Relaxed crystal structures

ThB6 (Pm-3m), relaxed in r2SCAN:
{"group": "Pm-3m", "cell": {"a": 4.108}, "sites": [["Th", "1a", 0, 0, 0], ["B", "6f", 0.1976, 0.5, 0.5]]}

Th4CN3 (Pm-3m), relaxed in r2SCAN:
{"group": "Pm-3m", "cell": {"a": 5.225}, "sites": [["Th", "1a", 0, 0, 0], ["Th", "3c", 0, 0.5, 0.5], ["C", "1b", 0.5, 0.5, 0.5], ["N", "3d", 0.5, 0, 0]]}

ThP (Fm-3m), relaxed in r2SCAN:
{"group": "Fm-3m", "cell": {"a": 5.869}, "sites": [["Th", "4a", 0, 0, 0], ["P", "4b", 0.5, 0.5, 0.5]]}

La3ThN4 (Pm-3m), relaxed in r2SCAN:
{"group": "Pm-3m", "cell": {"a": 5.258}, "sites": [["Th", "1a", 0, 0, 0], ["La", "3c", 0, 0.5, 0.5], ["N", "1b", 0.5, 0.5, 0.5], ["N", "3d", 0.5, 0, 0]]}

Y3ThN4 (Pm-3m), relaxed in r2SCAN:
{"group": "Pm-3m", "cell": {"a": 4.977}, "sites": [["Th", "1a", 0, 0, 0], ["Y", "3c", 0, 0.5, 0.5], ["N", "1b", 0.5, 0.5, 0.5], ["N", "3d", 0.5, 0, 0]]}

La3ThON3 (Pm-3m), relaxed in r2SCAN:
{"group": "Pm-3m", "cell": {"a": 5.22}, "sites": [["Th", "1a", 0, 0, 0], ["La", "3c", 0, 0.5, 0.5], ["O", "1b", 0.5, 0.5, 0.5], ["N", "3d", 0.5, 0, 0]]}

LaThN2 (P4/mmm), relaxed in r2SCAN:
{"group": "P4/mmm", "cell": {"a": 3.699, "c": 5.205}, "sites": [["Th", "1a", 0, 0, 0], ["La", "1d", 0.5, 0.5, 0.5], ["N", "1b", 0, 0, 0.5], ["N", "1c", 0.5, 0.5, 0]]}

Th4C3N (Pm-3m), relaxed in r2SCAN:
{"group": "Pm-3m", "cell": {"a": 5.326}, "sites": [["Th", "1a", 0, 0, 0], ["Th", "3c", 0, 0.5, 0.5], ["N", "1b", 0.5, 0.5, 0.5], ["C", "3d", 0.5, 0, 0]]}

BaTh3CN3 (Pm-3m), relaxed in PBE:
{"group": "Pm-3m", "cell": {"a": 5.337}, "sites": [["Ba", "1a", 0, 0, 0], ["Th", "3c", 0, 0.5, 0.5], ["C", "1b", 0.5, 0.5, 0.5], ["N", "3d", 0.5, 0, 0]]}

Sr3ThN3 (Pm-3m), relaxed in r2SCAN:
{"group": "Pm-3m", "cell": {"a": 5.255}, "sites": [["Th", "1a", 0, 0, 0], ["Sr", "3c", 0, 0.5, 0.5], ["N", "3d", 0.5, 0, 0]]}

La3ThCN3 (Pm-3m), relaxed in r2SCAN:
{"group": "Pm-3m", "cell": {"a": 5.299}, "sites": [["Th", "1a", 0, 0, 0], ["La", "3c", 0, 0.5, 0.5], ["C", "1b", 0.5, 0.5, 0.5], ["N", "3d", 0.5, 0, 0]]}

La3ThN4 (R3m), relaxed in r2SCAN:
{"group": "R3m", "cell": {"a": 7.451, "c": 9.118}, "sites": [["Th", "3a", 0, 0, 0.006], ["La", "9b", 0.5001, 0.4999, -0.0021], ["N", "3a", 0, 0, 0.5039], ["N", "9b", 0.8431, 0.1569, 0.1567]]}

Ce3ThN4 (Pm-3m), relaxed in r2SCAN:
{"group": "Pm-3m", "cell": {"a": 5.112}, "sites": [["Th", "1a", 0, 0, 0], ["Ce", "3c", 0, 0.5, 0.5], ["N", "1b", 0.5, 0.5, 0.5], ["N", "3d", 0.5, 0, 0]]}
